Relaxed surfaces of FeCr3Tb4O12 (P2/m)

Miller indices refer to the conventional cell with roughly a = 7.3 Å, b = 3.0 Å, c = 9.7 Å, beta = 90.0°. A slab's termination, or an adsorbate's site, needn't be the most stable one. Unless it was free, the lattice is the bulk crystal's, which may come from another functional.

A (013) slab (30 Cr, 10 Fe, 120 O and 40 Tb atoms), relaxed in r2SCAN+rVV10:
200
Lattice="7.2219 0 0 0.0133 26.7542 0 0 0 25.358" pbc="T T F"
O 1.823 12.828 7.628
O 1.829 26.205 7.628
O 1.811 6.131 7.661
O 1.818 19.508 7.661
Tb 1.803 3.91 7.791
Tb 1.816 10.597 7.781
Tb 1.81 17.288 7.791
Tb 1.823 23.974 7.781
O 3.257 1.922 8.095
O 0.367 1.968 8.085
O 0.369 8.603 8.081
O 3.257 8.606 8.09
O 0.374 15.345 8.085
O 3.264 15.299 8.095
O 0.376 21.98 8.081
O 3.263 21.983 8.09
Cr 0.059 6.635 8.348
Cr 3.561 6.629 8.35
Fe 0.07 13.339 8.32
Cr 3.568 13.329 8.339
Cr 0.066 20.012 8.348
Cr 3.567 20.006 8.35
Fe 0.077 26.716 8.32
Cr 3.574 26.706 8.339
O 6.923 11.31 8.417
O 6.929 24.687 8.417
O 3.919 4.632 8.477
O 6.918 4.642 8.475
O 3.919 11.32 8.47
O 3.925 18.009 8.477
O 6.925 18.02 8.475
O 3.926 24.697 8.47
O 5.413 0.509 8.624
Tb 5.421 2.849 8.637
Tb 5.419 9.51 8.608
O 5.42 13.886 8.624
Tb 5.428 16.226 8.637
Tb 5.426 22.888 8.608
O 5.42 7.198 8.651
O 5.426 20.575 8.651
Tb 1.814 1.769 9.925
Tb 1.811 8.443 9.912
Tb 1.821 15.146 9.925
Tb 1.818 21.82 9.912
O 1.808 4.017 9.969
O 1.82 10.702 9.963
O 1.815 17.394 9.969
O 1.826 24.079 9.963
O 0.4 6.528 10.243
O 3.219 6.527 10.248
O 3.236 13.22 10.235
O 0.407 19.905 10.243
O 3.226 19.904 10.248
O 3.243 26.597 10.235
O 0.421 13.267 10.264
O 0.428 26.644 10.264
Fe 7.198 11.19 10.438
Fe 7.205 24.567 10.438
Cr 3.622 4.517 10.471
Cr 7.217 4.52 10.469
Cr 3.628 11.204 10.462
Cr 3.629 17.894 10.471
Cr 7.224 17.897 10.469
Cr 3.634 24.581 10.462
O 6.784 9.233 10.628
O 6.79 22.61 10.628
O 4.035 2.564 10.673
O 6.802 2.572 10.671
O 4.031 9.252 10.671
O 4.042 15.941 10.673
O 6.809 15.949 10.671
O 4.038 22.629 10.671
Tb 5.429 0.687 10.932
O 5.419 5.087 10.943
Tb 5.413 7.359 10.933
O 5.421 11.786 10.935
Tb 5.435 14.064 10.932
O 5.425 18.464 10.943
Tb 5.42 20.736 10.933
O 5.428 25.163 10.935
O 1.809 1.897 12.179
Tb 1.805 6.317 12.177
O 1.814 8.586 12.177
Tb 1.812 13.014 12.173
O 1.816 15.274 12.179
Tb 1.812 19.694 12.177
O 1.821 21.963 12.177
Tb 1.818 26.391 12.173
O 0.401 4.413 12.48
O 3.219 4.419 12.489
O 0.414 11.136 12.51
O 3.235 11.107 12.479
O 0.408 17.79 12.48
O 3.226 17.796 12.489
O 0.42 24.513 12.51
O 3.242 24.484 12.479
Cr 0.004 2.426 12.679
Cr 3.614 2.426 12.679
Fe 0.006 9.112 12.681
Cr 3.618 9.114 12.679
Cr 0.01 15.803 12.679
Cr 3.621 15.803 12.679
Fe 0.013 22.489 12.681
Cr 3.624 22.491 12.679
O 6.821 7.092 12.848
O 6.828 20.469 12.848
O 4.01 0.433 12.87
O 6.827 0.438 12.878
O 4 7.122 12.879
O 4.016 13.81 12.87
O 6.834 13.815 12.878
O 4.006 20.499 12.879
O 5.419 2.955 13.18
Tb 5.424 5.216 13.184
O 5.421 9.643 13.181
Tb 5.43 11.912 13.18
O 5.426 16.332 13.18
Tb 5.43 18.593 13.184
O 5.428 23.02 13.181
Tb 5.436 25.289 13.18
Tb 1.8 4.165 14.425
O 1.814 6.443 14.422
Tb 1.822 10.87 14.424
O 1.817 13.143 14.415
Tb 1.807 17.542 14.425
O 1.821 19.82 14.422
Tb 1.828 24.248 14.424
O 1.823 26.52 14.415
O 0.426 2.28 14.689
O 3.193 2.288 14.686
O 0.451 8.995 14.731
O 3.204 8.977 14.687
O 0.433 15.657 14.689
O 3.2 15.665 14.686
O 0.458 22.372 14.731
O 3.21 22.354 14.687
Cr 0.011 0.331 14.889
Cr 3.607 0.335 14.886
Fe 0.038 7.036 14.925
Cr 3.607 7.025 14.896
Cr 0.018 13.708 14.889
Cr 3.613 13.712 14.886
Fe 0.044 20.413 14.925
Cr 3.614 20.402 14.896
O 3.999 5.009 15.124
O 6.814 4.961 15.095
O 4.016 11.701 15.11
O 6.835 11.7 15.115
O 6.82 18.338 15.095
O 4.006 18.386 15.124
O 4.023 25.078 15.11
O 6.842 25.078 15.115
O 5.42 0.836 15.389
Tb 5.414 3.083 15.432
O 5.416 7.527 15.395
Tb 5.424 9.786 15.446
O 5.427 14.213 15.389
Tb 5.421 16.46 15.432
O 5.422 20.904 15.395
Tb 5.431 23.163 15.446
Tb 1.808 2.002 16.719
O 1.816 4.343 16.733
Tb 1.816 8.72 16.749
O 1.816 11.031 16.707
Tb 1.815 15.379 16.719
O 1.822 17.72 16.733
Tb 1.823 22.097 16.749
O 1.823 24.408 16.707
O 0.31 0.21 16.884
O 3.31 0.22 16.881
O 0.313 6.92 16.942
O 3.316 6.909 16.888
O 0.316 13.587 16.884
O 3.316 13.597 16.881
O 0.32 20.297 16.942
O 3.323 20.286 16.888
Cr 3.667 4.9 17.019
Fe 7.165 4.887 17.04
Cr 3.675 11.6 17.008
Cr 7.177 11.594 17.01
Cr 3.674 18.277 17.019
Fe 7.172 18.264 17.04
Cr 3.681 24.977 17.008
Cr 7.183 24.971 17.01
O 3.972 2.93 17.263
O 6.862 2.885 17.275
O 3.978 9.623 17.268
O 6.866 9.627 17.278
O 3.978 16.307 17.263
O 6.868 16.262 17.275
O 3.985 23 17.268
O 6.873 23.004 17.278
Tb 5.425 0.941 17.567
Tb 5.419 7.633 17.577
Tb 5.432 14.319 17.567
Tb 5.425 21.01 17.577
O 5.413 5.402 17.731
O 5.424 12.098 17.697
O 5.42 18.779 17.731
O 5.431 25.475 17.697
